Relaxed structures from a DFT study of interstitial Na at the coherent twin boundary on (111) in Si (Fd-3m)

They can include metastable forms, forms that only their symmetry keeps from distorting, and reference structures, such as a clean host or a free molecule. Many lattices were held, and may come from another functional. Learned potentials proposed many of the starting structures, and made any amorphous part.

A periodic cell with the fault and a point defect at one site (1 Na and 288 Si atoms, charge +1), relaxed in r2SCAN:
289
Lattice="11.54 -6.6626 0 0 13.3252 0 0 0 37.7229" pbc="T T T"
Si 5.771 -3.332 0
Si 9.62 -3.334 0.004
Si 0.001 -0.001 -0.001
Si 3.847 -0.001 -0.001
Si 7.694 -0.001 0
Si 1.924 3.33 -0.001
Si 5.768 3.329 0.004
Si 9.617 3.33 0
Si 0 6.662 0
Si 3.847 6.662 -0.001
Si 7.693 6.662 0
Si 1.924 9.996 0.004
Si 5.77 -3.332 2.355
Si 9.618 -3.332 2.357
Si 0 0 2.355
Si 3.847 0 2.354
Si 7.693 0 2.354
Si 1.923 3.331 2.354
Si 5.769 3.33 2.358
Si 9.617 3.331 2.354
Si 0 6.662 2.354
Si 3.847 6.662 2.354
Si 7.694 6.662 2.354
Si 1.924 9.995 2.358
Si 7.694 -4.442 3.137
Si 1.924 -1.11 3.139
Si 5.77 -1.111 3.137
Si 9.617 -1.111 3.137
Si 0.001 2.22 3.139
Si 3.846 2.22 3.138
Si 7.694 2.221 3.137
Si 1.924 5.552 3.137
Si 5.77 5.552 3.137
Si 9.617 5.552 3.137
Si 0 8.883 3.137
Si 3.847 8.883 3.137
Si 7.693 -4.442 5.492
Si 1.923 -1.11 5.493
Si 5.77 -1.11 5.491
Si 9.616 -1.11 5.492
Si 0 2.221 5.493
Si 3.846 2.221 5.493
Si 7.693 2.221 5.492
Si 1.923 5.552 5.491
Si 5.77 5.552 5.492
Si 9.617 5.552 5.491
Si 0 8.883 5.492
Si 3.847 8.883 5.492
Si 9.617 -5.552 6.273
Si 3.847 -2.221 6.273
Si 7.693 -2.221 6.273
Si 1.923 1.111 6.275
Si 5.77 1.111 6.273
Si 9.617 1.111 6.274
Si 0 4.442 6.273
Si 3.847 4.442 6.273
Si 7.694 4.442 6.273
Si 1.923 7.773 6.273
Si 5.77 7.773 6.274
Si 0 11.104 6.273
Si 9.616 -5.552 8.626
Si 3.846 -2.221 8.626
Si 7.693 -2.221 8.626
Si 1.923 1.111 8.627
Si 5.77 1.111 8.626
Si 9.616 1.111 8.626
Si 0 4.442 8.626
Si 3.846 4.442 8.626
Si 7.693 4.442 8.626
Si 1.923 7.773 8.626
Si 5.77 7.773 8.626
Si 0 11.104 8.626
Si 5.77 -3.331 9.412
Si 9.617 -3.331 9.411
Si 0 0 9.412
Si 3.847 0 9.411
Si 7.693 0 9.411
Si 1.923 3.332 9.411
Si 5.77 3.332 9.411
Si 9.617 3.332 9.411
Si 0 6.663 9.411
Si 3.847 6.663 9.411
Si 7.693 6.663 9.411
Si 1.923 9.994 9.411
Si 5.77 -3.331 11.785
Si 9.617 -3.331 11.785
Si 0 0.001 11.785
Si 3.847 0 11.784
Si 7.693 0.001 11.784
Si 1.923 3.332 11.784
Si 5.77 3.332 11.785
Si 9.617 3.332 11.784
Si 0 6.663 11.785
Si 3.847 6.663 11.784
Si 7.693 6.663 11.784
Si 1.923 9.994 11.784
Si 9.616 -5.552 12.57
Si 3.846 -2.22 12.57
Si 7.693 -2.22 12.57
Si 1.923 1.111 12.569
Si 5.77 1.111 12.57
Si 9.616 1.111 12.57
Si 0 4.442 12.57
Si 3.846 4.442 12.57
Si 7.693 4.442 12.57
Si 1.923 7.774 12.57
Si 5.77 7.773 12.57
Si 0 11.105 12.57
Si 9.617 -5.551 14.923
Si 3.847 -2.22 14.923
Si 7.694 -2.22 14.923
Si 1.924 1.111 14.921
Si 5.77 1.111 14.923
Si 9.617 1.111 14.922
Si 0 4.443 14.923
Si 3.847 4.443 14.923
Si 7.694 4.443 14.923
Si 1.924 7.774 14.923
Si 5.77 7.774 14.922
Si 0 11.105 14.923
Si 7.693 -4.441 15.705
Si 1.923 -1.109 15.704
Si 5.77 -1.11 15.705
Si 9.617 -1.109 15.705
Si 0.001 2.222 15.704
Si 3.846 2.221 15.704
Si 7.694 2.222 15.704
Si 1.923 5.553 15.705
Si 5.77 5.553 15.705
Si 9.617 5.553 15.705
Si 0 8.884 15.704
Si 3.847 8.884 15.704
Si 7.694 -4.441 18.059
Si 1.924 -1.108 18.058
Si 5.77 -1.109 18.06
Si 9.617 -1.109 18.059
Si 0.001 2.221 18.058
Si 3.846 2.221 18.058
Si 7.694 2.222 18.059
Si 1.924 5.553 18.06
Si 5.771 5.553 18.059
Si 9.617 5.553 18.059
Si 0 8.884 18.059
Si 3.847 8.884 18.059
Si 5.77 -3.33 18.842
Si 9.618 -3.331 18.839
Si 0.001 0.001 18.842
Si 3.847 0.001 18.842
Si 7.694 0.001 18.842
Si 1.924 3.332 18.842
Si 5.769 3.332 18.839
Si 9.617 3.332 18.842
Si 0 6.663 18.842
Si 3.847 6.663 18.842
Si 7.694 6.664 18.842
Si 1.924 9.996 18.839
Si 5.771 -3.331 21.197
Si 9.62 -3.332 21.193
Si 0.001 0.001 21.197
Si 3.847 0.001 21.197
Si 7.694 0.001 21.197
Si 1.924 3.332 21.197
Si 5.768 3.331 21.193
Si 9.617 3.332 21.197
Si 0.001 6.664 21.197
Si 3.847 6.664 21.197
Si 7.694 6.663 21.197
Si 1.924 9.998 21.193
Si 9.618 -5.551 21.98
Si 3.847 -2.22 21.98
Si 7.698 -2.222 21.974
Si 1.924 1.111 21.981
Si 5.77 1.111 21.98
Si 9.617 1.111 21.98
Si 0.001 4.442 21.98
Si 3.847 4.442 21.98
Si 7.69 4.44 21.974
Si 1.924 7.778 21.974
Si 5.77 7.774 21.98
Si 0.001 11.106 21.98
Si 9.616 -5.551 24.335
Si 3.848 -2.222 24.335
Si 7.704 -2.226 24.326
Si 1.924 1.111 24.337
Si 5.773 1.111 24.335
Si 9.617 1.111 24.335
Si -0.001 4.443 24.335
Si 3.849 4.443 24.335
Si 7.685 4.437 24.326
Si 1.924 7.784 24.326
Si 5.771 7.773 24.335
Si 0.001 11.103 24.335
Si 1.924 -1.109 25.12
Si 5.78 -1.116 25.098
Si 9.618 -1.109 25.12
Si 0.002 2.221 25.12
Si 3.846 2.22 25.12
Si 7.695 2.22 25.121
Si 9.608 5.547 25.098
Si 1.924 5.564 25.098
Si 5.77 5.553 25.12
Si -0.001 8.884 25.12
Si 3.849 8.884 25.12
Si 7.693 8.882 25.12
Si 5.837 -1.148 27.445
Si 9.553 5.515 27.445
Si 1.924 5.628 27.445
Si 11.528 -4.434 27.475
Si 9.626 -1.111 27.473
Si 3.861 2.228 27.475
Si 7.69 2.214 27.474
Si 11.537 2.228 27.473
Si 5.763 5.552 27.474
Si 3.852 8.89 27.473
Si 7.699 8.876 27.473
Si 1.925 12.199 27.475
Si 3.94 -0.054 28.237
Si 1.924 3.438 28.237
Si 11.449 6.609 28.237
Si 9.61 -3.327 28.274
Si 7.712 0 28.273
Si 11.532 0.015 28.273
Si 5.778 3.335 28.274
Si 9.608 3.316 28.273
Si 3.856 6.678 28.273
Si 7.676 6.662 28.273
Si 1.924 9.985 28.274
Si 5.78 9.978 28.273
Na 1.925 1.11 29.458
Si 9.61 -3.329 30.646
Si 7.712 -0.001 30.647
Si 11.532 0.014 30.647
Si 5.777 3.334 30.647
Si 9.608 3.315 30.647
Si 3.856 6.677 30.647
Si 7.676 6.661 30.647
Si 1.924 9.984 30.646
Si 5.78 9.978 30.647
Si 3.939 -0.055 30.683
Si 1.924 3.436 30.683
Si 11.449 6.608 30.682
Si 11.528 -4.436 31.445
Si 9.626 -1.112 31.447
Si 3.859 2.226 31.445
Si 7.69 2.213 31.447
Si 11.537 2.227 31.447
Si 5.762 5.551 31.447
Si 3.852 8.889 31.447
Si 7.698 8.875 31.447
Si 1.924 12.197 31.445
Si 5.836 -1.149 31.475
Si 9.552 5.514 31.475
Si 1.924 5.626 31.475
Si 1.924 -1.111 33.8
Si 5.78 -1.117 33.822
Si 9.618 -1.11 33.8
Si 0.001 2.219 33.8
Si 3.846 2.219 33.8
Si 7.694 2.218 33.8
Si 11.539 2.22 33.8
Si 9.607 5.545 33.822
Si 1.924 5.562 33.822
Si 5.769 5.552 33.8
Si 3.849 8.883 33.8
Si 7.693 8.881 33.8
Si 9.616 -5.552 34.585
Si 7.703 -2.227 34.594
Si 1.924 1.109 34.582
Si 5.772 1.11 34.584
Si 9.617 1.109 34.585
Si -0.001 4.442 34.584
Si 3.849 4.441 34.584
Si 7.684 4.435 34.594
Si 1.924 7.783 34.594
Si 5.771 7.772 34.585
Si 0 11.101 34.585
Si 3.847 11.101 34.584
Si 9.618 -5.553 36.94
Si 3.846 -2.221 36.94
Si 7.697 -2.224 36.946
Si 1.923 1.109 36.938
Si 5.77 1.11 36.94
Si 9.617 1.11 36.939
Si 0 4.44 36.94
Si 3.847 4.44 36.94
Si 7.69 4.439 36.946
Si 1.924 7.777 36.946
Si 5.77 7.772 36.939
Si 0.001 11.104 36.94

A periodic cell with the fault and a point defect at one site (1 Na and 288 Si atoms, charge +1), relaxed in r2SCAN:
289
Lattice="11.54 -6.6626 0 0 13.3252 0 0 0 37.7229" pbc="T T T"
Si 9.613 -3.332 2.322
Si 3.847 -0.027 2.305
Si 7.696 -0.005 2.324
Si 11.537 -0.001 2.322
Si 1.902 3.341 2.305
Si 5.791 3.34 2.304
Si 9.621 3.33 2.322
Si 3.847 6.663 2.324
Si 7.697 6.662 2.322
Si 11.537 6.658 2.324
Si 1.924 9.987 2.322
Si 5.771 9.987 2.322
Si 3.847 2.218 2.999
Si 11.533 -4.446 3.105
Si 5.775 -1.118 3.105
Si 9.619 -1.114 3.112
Si 7.701 2.217 3.105
Si 9.616 5.548 3.112
Si 1.922 5.556 3.105
Si 5.773 5.556 3.105
Si 0.001 8.881 3.111
Si 3.847 8.882 3.112
Si 7.694 8.881 3.111
Si 1.919 12.207 3.105
Si 3.847 2.218 5.318
Si 11.52 -4.439 5.459
Si 5.776 -1.134 5.46
Si 9.62 -1.114 5.467
Si 7.715 2.224 5.46
Si 9.616 5.548 5.467
Si 1.909 5.564 5.46
Si 5.787 5.564 5.46
Si 0.001 8.88 5.467
Si 3.848 8.882 5.467
Si 7.695 8.881 5.467
Si 1.919 12.191 5.46
Si 1.884 1.085 6.225
Si 5.811 1.085 6.225
Si 3.848 4.485 6.225
Si 7.703 -2.228 6.258
Si 9.626 1.103 6.258
Si 0.001 4.439 6.26
Si 7.695 4.439 6.26
Si 11.533 4.434 6.258
Si 1.925 7.779 6.258
Si 5.772 7.78 6.258
Si 9.61 7.765 6.258
Si 3.848 11.1 6.26
Na 3.847 2.22 7.817
Si 7.704 -2.245 8.612
Si 11.525 -2.215 8.614
Si 9.642 1.109 8.612
Si 7.71 4.448 8.615
Si 11.531 4.417 8.612
Si 1.911 7.789 8.612
Si 5.786 7.79 8.612
Si 9.594 7.773 8.612
Si 3.848 11.082 8.614
Si 1.804 1.037 8.66
Si 5.891 1.037 8.661
Si 3.848 4.578 8.662
Si 5.778 -3.328 9.418
Si 9.62 -3.343 9.418
Si 7.782 -0.053 9.449
Si 3.848 -0.043 9.438
Si 1.89 3.348 9.439
Si 5.807 3.348 9.44
Si 9.615 3.319 9.419
Si 11.454 6.609 9.449
Si 0.011 6.662 9.419
Si 7.686 6.662 9.419
Si 3.849 6.76 9.449
Si 1.918 9.997 9.418
Si 5.773 -3.334 11.793
Si 9.618 -3.337 11.793
Si 3.847 -0.011 11.806
Si 7.706 -0.01 11.816
Si 1.919 3.331 11.807
Si 5.777 3.33 11.807
Si 9.617 3.325 11.793
Si 0.003 6.659 11.793
Si 3.848 6.672 11.816
Si 7.692 6.659 11.793
Si 11.529 6.652 11.816
Si 1.923 9.991 11.793
Si 7.696 -2.233 12.59
Si 11.535 -2.222 12.587
Si 1.921 1.105 12.58
Si 5.773 1.104 12.58
Si 9.625 1.108 12.59
Si 3.847 4.441 12.58
Si 7.7 4.441 12.587
Si 11.539 4.43 12.59
Si 1.919 7.774 12.59
Si 5.777 7.774 12.59
Si 9.61 7.772 12.59
Si 3.847 11.094 12.587
Si 7.695 -2.227 14.941
Si 11.539 -2.224 14.939
Si 1.923 1.105 14.934
Si 5.773 1.105 14.934
Si 9.62 1.107 14.941
Si 3.848 4.44 14.934
Si 7.696 4.439 14.939
Si 1.922 7.771 14.941
Si 5.773 7.771 14.941
Si 9.615 7.77 14.941
Si 0 11.098 14.941
Si 3.848 11.098 14.938
Si 5.77 -1.115 15.718
Si 9.616 -1.114 15.722
Si 0 2.217 15.718
Si 3.847 2.217 15.713
Si 7.695 2.217 15.718
Si 1.923 5.548 15.718
Si 5.771 5.548 15.718
Si 9.618 5.548 15.722
Si 0.001 8.879 15.726
Si 3.847 8.878 15.722
Si 7.694 8.879 15.726
Si 1.924 12.21 15.718
Si 5.77 -1.114 18.072
Si 9.617 -1.114 18.075
Si 0.001 2.217 18.072
Si 3.847 2.217 18.069
Si 7.694 2.217 18.072
Si 1.924 5.548 18.072
Si 5.77 5.548 18.072
Si 9.617 5.548 18.075
Si 0 8.879 18.078
Si 3.847 8.879 18.075
Si 7.694 8.879 18.078
Si 1.924 12.211 18.073
Si 9.618 -3.336 18.856
Si 3.847 -0.004 18.854
Si 7.693 -0.004 18.855
Si 1.924 3.327 18.853
Si 5.77 3.327 18.854
Si 9.616 3.327 18.857
Si 0 6.658 18.857
Si 3.847 6.658 18.855
Si 7.693 6.658 18.856
Si 1.924 9.99 18.856
Si 5.77 9.99 18.857
Si 0 13.321 18.856
Si 9.617 -3.336 21.21
Si 3.847 -0.004 21.208
Si 7.693 -0.004 21.209
Si 1.924 3.327 21.208
Si 5.769 3.327 21.208
Si 9.616 3.327 21.21
Si 0 6.658 21.21
Si 3.846 6.658 21.209
Si 7.693 6.658 21.21
Si 1.923 9.99 21.21
Si 5.769 9.99 21.21
Si 0 13.321 21.209
Si 7.693 -2.225 21.991
Si 1.923 1.106 21.991
Si 5.769 1.106 21.991
Si 9.616 1.106 21.991
Si 0 4.437 21.991
Si 3.846 4.437 21.991
Si 7.692 4.437 21.991
Si 1.923 7.769 21.991
Si 5.769 7.769 21.991
Si 9.616 7.768 21.991
Si -0.001 11.1 21.991
Si 3.846 11.101 21.991
Si 7.692 -2.225 24.345
Si 1.922 1.106 24.345
Si 5.769 1.106 24.345
Si 9.616 1.106 24.345
Si -0.001 4.437 24.345
Si 3.845 4.437 24.345
Si 7.692 4.437 24.345
Si 11.539 4.437 24.345
Si 1.922 7.769 24.345
Si 5.769 7.768 24.345
Si 9.615 7.768 24.345
Si 3.846 11.1 24.345
Si 11.539 -4.446 25.126
Si 5.769 -1.115 25.126
Si 9.616 -1.115 25.126
Si 3.845 2.216 25.126
Si 7.692 2.216 25.126
Si 11.539 2.216 25.126
Si 1.922 5.548 25.126
Si 5.769 5.547 25.126
Si 9.615 5.547 25.126
Si 3.845 8.879 25.126
Si 7.692 8.879 25.126
Si 1.922 12.21 25.126
Si 5.769 -1.114 27.478
Si 9.616 -1.114 27.477
Si -0.001 2.218 27.478
Si 3.845 2.218 27.478
Si 7.692 2.218 27.478
Si 11.539 2.217 27.478
Si 1.922 5.549 27.478
Si 5.769 5.549 27.478
Si 9.615 5.549 27.478
Si 3.845 8.88 27.478
Si 7.692 8.88 27.477
Si 1.922 12.212 27.478
Si 9.615 -3.335 28.263
Si 3.845 -0.003 28.263
Si 7.692 -0.003 28.262
Si 11.539 -0.003 28.263
Si 1.922 3.328 28.263
Si 5.769 3.328 28.263
Si 9.615 3.328 28.263
Si 3.845 6.659 28.262
Si 7.692 6.659 28.263
Si 11.539 6.659 28.262
Si 1.922 9.991 28.263
Si 5.769 9.99 28.263
Si 9.615 -3.334 30.635
Si 3.845 -0.003 30.635
Si 7.692 -0.002 30.634
Si 11.539 -0.003 30.635
Si 1.922 3.329 30.636
Si 5.769 3.329 30.636
Si 9.616 3.329 30.635
Si 3.845 6.659 30.634
Si 7.692 6.66 30.635
Si 1.922 9.991 30.635
Si 5.769 9.991 30.635
Si -0.001 13.323 30.634
Si 5.769 -1.113 31.42
Si 9.615 -1.113 31.419
Si -0.001 2.218 31.42
Si 3.846 2.218 31.421
Si 7.693 2.218 31.42
Si 1.922 5.55 31.42
Si 5.769 5.55 31.42
Si 9.617 5.55 31.419
Si -0.001 8.881 31.421
Si 3.846 8.88 31.419
Si 7.692 8.881 31.421
Si 1.922 12.212 31.42
Si 11.538 -4.444 33.771
Si 5.769 -1.114 33.771
Si 9.613 -1.112 33.77
Si 3.846 2.218 33.773
Si 7.693 2.218 33.771
Si 11.539 2.218 33.773
Si 1.922 5.55 33.771
Si 5.769 5.55 33.771
Si 9.618 5.551 33.77
Si 3.845 8.878 33.77
Si 7.692 8.88 33.773
Si 1.922 12.211 33.771
Si 11.537 -2.222 34.549
Si 7.695 4.44 34.549
Si 3.846 11.099 34.549
Si 7.692 -2.224 34.554
Si 1.922 1.107 34.553
Si 5.77 1.107 34.553
Si 9.616 1.108 34.554
Si 3.846 4.44 34.553
Si 1.922 7.77 34.554
Si 5.769 7.77 34.554
Si 9.616 7.771 34.554
Si 0 11.102 34.554
Si 7.692 -2.224 36.908
Si 11.533 -2.22 36.901
Si 1.921 1.106 36.907
Si 5.771 1.106 36.906
Si 9.616 1.109 36.908
Si 3.846 4.441 36.907
Si 7.699 4.443 36.901
Si 1.922 7.77 36.908
Si 5.77 7.769 36.908
Si 9.616 7.771 36.908
Si 0 11.101 36.907
Si 3.846 11.094 36.901
Si 9.615 -3.333 37.69
Si 3.846 -0.01 37.676
Si 7.694 -0.003 37.692
Si 11.538 -0.002 37.69
Si 1.916 3.333 37.677
Si 5.777 3.332 37.676
Si 9.618 3.329 37.69
Si 3.846 6.661 37.692
Si 7.694 6.661 37.69
Si 11.538 6.659 37.692
Si 1.923 9.99 37.69
Si 5.77 9.99 37.69

A periodic cell with the fault and a point defect at one site (1 Na and 288 Si atoms, charge +1), relaxed in r2SCAN:
289
Lattice="11.54 -6.6626 0 0 13.3252 0 0 0 37.7229" pbc="T T T"
Si 0 0 2.196
Si 5.772 -3.332 2.332
Si 9.603 -3.317 2.326
Si 3.867 0.006 2.326
Si 7.694 0 2.332
Si 1.938 3.346 2.326
Si 5.768 3.331 2.332
Si 9.612 3.312 2.326
Si 0 6.665 2.332
Si 3.847 6.663 2.332
Si 7.674 6.668 2.326
Si 1.929 9.975 2.326
Si 7.694 -4.441 3.125
Si 1.963 -1.133 3.097
Si 5.778 -1.115 3.123
Si 9.617 -1.101 3.123
Si 3.848 2.222 3.125
Si 7.686 2.217 3.123
Si 0.001 2.267 3.097
Si 5.763 5.548 3.123
Si 9.578 5.53 3.097
Si 1.924 5.562 3.123
Si 0.001 8.884 3.125
Si 3.855 8.88 3.123
Na 0 0 4.708
Si 7.677 -4.432 5.481
Si 2.045 -1.18 5.535
Si 5.794 -1.108 5.479
Si 9.603 -1.091 5.479
Si 3.864 2.231 5.481
Si 7.684 2.199 5.479
Si 0.001 2.361 5.535
Si 9.496 5.483 5.536
Si 1.938 5.572 5.479
Si 5.747 5.555 5.479
Si 0 8.864 5.481
Si 3.857 8.862 5.479
Si 9.58 -5.53 6.308
Si 3.936 -2.272 6.314
Si 7.703 -2.218 6.281
Si 1.962 1.133 6.307
Si 5.769 1.102 6.281
Si 9.611 1.117 6.281
Si 3.839 4.445 6.281
Si 7.605 4.391 6.314
Si 0 4.545 6.314
Si 1.93 7.78 6.281
Si 5.773 7.765 6.281
Si 0.001 11.061 6.308
Si 7.693 -2.219 8.635
Si 5.772 1.109 8.635
Si 9.615 1.109 8.635
Si 3.847 4.444 8.635
Si 1.925 7.772 8.635
Si 5.768 7.772 8.635
Si 9.611 -5.549 8.653
Si 3.857 -2.227 8.66
Si 1.929 1.113 8.653
Si 7.682 4.435 8.66
Si 0 4.454 8.66
Si 0 11.098 8.653
Si 5.78 -3.337 9.436
Si 9.614 -3.325 9.43
Si 0 0 9.424
Si 3.854 -0.001 9.43
Si 7.693 0 9.425
Si 1.926 3.338 9.43
Si 5.76 3.325 9.436
Si 9.613 3.326 9.43
Si 0 6.674 9.436
Si 3.847 6.663 9.425
Si 7.686 6.662 9.43
Si 1.928 9.988 9.43
Si 5.774 -3.334 11.806
Si 9.617 -3.329 11.803
Si 0 0 11.798
Si 3.848 -0.001 11.803
Si 7.693 0 11.799
Si 1.923 3.333 11.803
Si 5.766 3.329 11.806
Si 9.615 3.33 11.803
Si 0 6.667 11.806
Si 3.847 6.662 11.799
Si 7.691 6.661 11.803
Si 1.925 9.993 11.803
Si 9.616 -5.552 12.584
Si 3.849 -2.222 12.587
Si 7.694 -2.22 12.589
Si 1.923 1.11 12.584
Si 5.77 1.108 12.589
Si 9.614 1.11 12.589
Si 0 4.444 12.587
Si 3.845 4.443 12.589
Si 7.691 4.44 12.587
Si 1.925 7.773 12.589
Si 5.769 7.771 12.589
Si 0 11.104 12.584
Si 9.617 -5.552 14.937
Si 3.847 -2.221 14.939
Si 7.694 -2.22 14.94
Si 1.923 1.11 14.937
Si 5.77 1.109 14.94
Si 9.616 1.111 14.94
Si 0 4.442 14.939
Si 3.846 4.442 14.94
Si 7.693 4.441 14.939
Si 1.924 7.773 14.94
Si 5.77 7.772 14.94
Si 0 11.105 14.937
Si 7.693 -4.442 15.719
Si 1.923 -1.111 15.718
Si 5.77 -1.111 15.721
Si 9.617 -1.11 15.721
Si 0 2.221 15.718
Si 3.846 2.221 15.719
Si 7.692 2.221 15.721
Si 1.923 5.552 15.721
Si 5.77 5.552 15.721
Si 9.616 5.552 15.718
Si 0 8.884 15.719
Si 3.847 8.884 15.721
Si 7.693 -4.442 18.073
Si 1.923 -1.11 18.072
Si 5.77 -1.111 18.074
Si 9.617 -1.11 18.074
Si 0 2.221 18.072
Si 3.846 2.221 18.073
Si 7.693 2.221 18.074
Si 1.923 5.552 18.074
Si 5.77 5.552 18.074
Si 9.617 5.552 18.072
Si 0 8.884 18.073
Si 3.847 8.884 18.074
Si 5.77 -3.332 18.856
Si 9.616 -3.332 18.855
Si 0 0 18.854
Si 3.846 0 18.855
Si 7.693 0 18.855
Si 1.923 3.331 18.855
Si 5.769 3.331 18.856
Si 9.616 3.332 18.855
Si 0 6.663 18.856
Si 3.846 6.663 18.855
Si 7.693 6.663 18.855
Si 1.923 9.994 18.855
Si 5.77 -3.331 21.209
Si 9.616 -3.331 21.208
Si 0 0 21.208
Si 3.846 0 21.208
Si 7.693 0 21.209
Si 1.923 3.331 21.208
Si 5.769 3.332 21.209
Si 9.616 3.332 21.208
Si 0 6.663 21.209
Si 3.846 6.663 21.209
Si 7.693 6.663 21.208
Si 1.923 9.994 21.208
Si 9.616 -5.552 21.99
Si 3.846 -2.221 21.99
Si 7.693 -2.221 21.99
Si 1.923 1.111 21.99
Si 5.769 1.111 21.99
Si 9.616 1.111 21.99
Si -0.001 4.442 21.99
Si 3.846 4.442 21.99
Si 7.693 4.442 21.99
Si 1.923 7.774 21.99
Si 5.77 7.773 21.99
Si -0.001 11.105 21.99
Si 9.616 -5.552 24.344
Si 3.846 -2.22 24.344
Si 7.693 -2.22 24.344
Si 1.923 1.111 24.344
Si 5.77 1.111 24.344
Si 9.616 1.111 24.344
Si 0 4.442 24.344
Si 3.846 4.442 24.344
Si 7.693 4.442 24.344
Si 1.923 7.774 24.344
Si 5.77 7.774 24.344
Si 0 11.105 24.344
Si 7.693 -4.441 25.125
Si 1.923 -1.11 25.125
Si 5.77 -1.11 25.125
Si 9.616 -1.11 25.125
Si 0 2.221 25.125
Si 3.846 2.221 25.125
Si 7.693 2.221 25.125
Si 1.923 5.553 25.125
Si 5.77 5.553 25.125
Si 9.616 5.553 25.125
Si 0 8.884 25.125
Si 3.846 8.884 25.125
Si 7.693 -4.441 27.477
Si 1.923 -1.11 27.477
Si 5.77 -1.109 27.477
Si 9.616 -1.11 27.477
Si 0 2.222 27.477
Si 3.847 2.222 27.477
Si 7.694 2.222 27.477
Si 1.924 5.553 27.477
Si 5.77 5.553 27.477
Si 9.617 5.553 27.477
Si 0 8.884 27.477
Si 3.847 8.884 27.477
Si 5.769 -3.33 28.261
Si 9.617 -3.331 28.262
Si 0 0.001 28.263
Si 3.847 0.001 28.262
Si 7.693 0.001 28.263
Si 1.923 3.332 28.262
Si 5.771 3.332 28.261
Si 9.617 3.332 28.262
Si 0 6.663 28.261
Si 3.847 6.663 28.263
Si 7.693 6.663 28.262
Si 1.923 9.995 28.262
Si 5.768 -3.33 30.633
Si 9.616 -3.33 30.635
Si 0 0.001 30.636
Si 3.847 0.001 30.635
Si 7.693 0.001 30.636
Si 1.924 3.332 30.635
Si 5.772 3.333 30.634
Si 9.617 3.332 30.635
Si 0 6.661 30.634
Si 3.847 6.663 30.636
Si 7.693 6.664 30.635
Si 1.923 9.994 30.635
Si 7.692 -4.44 31.417
Si 1.924 -1.11 31.42
Si 5.77 -1.109 31.421
Si 9.617 -1.11 31.421
Si 0 2.222 31.42
Si 3.849 2.223 31.417
Si 7.694 2.222 31.421
Si 1.924 5.553 31.421
Si 5.771 5.553 31.421
Si 9.616 5.553 31.42
Si 0 8.882 31.417
Si 3.847 8.884 31.421
Si 7.688 -4.438 33.767
Si 1.926 -1.111 33.772
Si 5.77 -1.109 33.773
Si 9.616 -1.11 33.773
Si 0 2.224 33.772
Si 3.853 2.225 33.767
Si 7.694 2.221 33.773
Si 1.924 5.552 33.773
Si 5.771 5.554 33.773
Si 9.615 5.552 33.772
Si 0 8.878 33.767
Si 3.846 8.884 33.773
Si 9.611 -5.548 34.543
Si 1.93 1.115 34.543
Si 0 11.098 34.543
Si 3.848 -2.221 34.556
Si 7.693 -2.219 34.555
Si 5.772 1.112 34.555
Si 9.617 1.11 34.555
Si 0 4.444 34.556
Si 3.848 4.443 34.555
Si 7.693 4.442 34.556
Si 1.924 7.772 34.555
Si 5.769 7.774 34.555
Si 9.598 -5.541 36.894
Si 3.85 -2.222 36.911
Si 7.691 -2.218 36.91
Si 1.943 1.122 36.894
Si 5.774 1.113 36.91
Si 9.617 1.107 36.91
Si 0 4.446 36.911
Si 3.85 4.444 36.91
Si 7.691 4.441 36.911
Si 1.924 7.77 36.91
Si 5.767 7.775 36.91
Si 0 11.083 36.894
Si 0.001 0.001 37.596
Si 5.772 -3.332 37.699
Si 9.616 -3.325 37.693
Si 3.853 -0.001 37.693
Si 7.694 0.001 37.699
Si 1.926 3.338 37.693
Si 5.769 3.331 37.699
Si 9.613 3.327 37.693
Si 0.001 6.665 37.699
Si 3.847 6.663 37.699
Si 7.688 6.662 37.693
Si 1.928 9.99 37.693
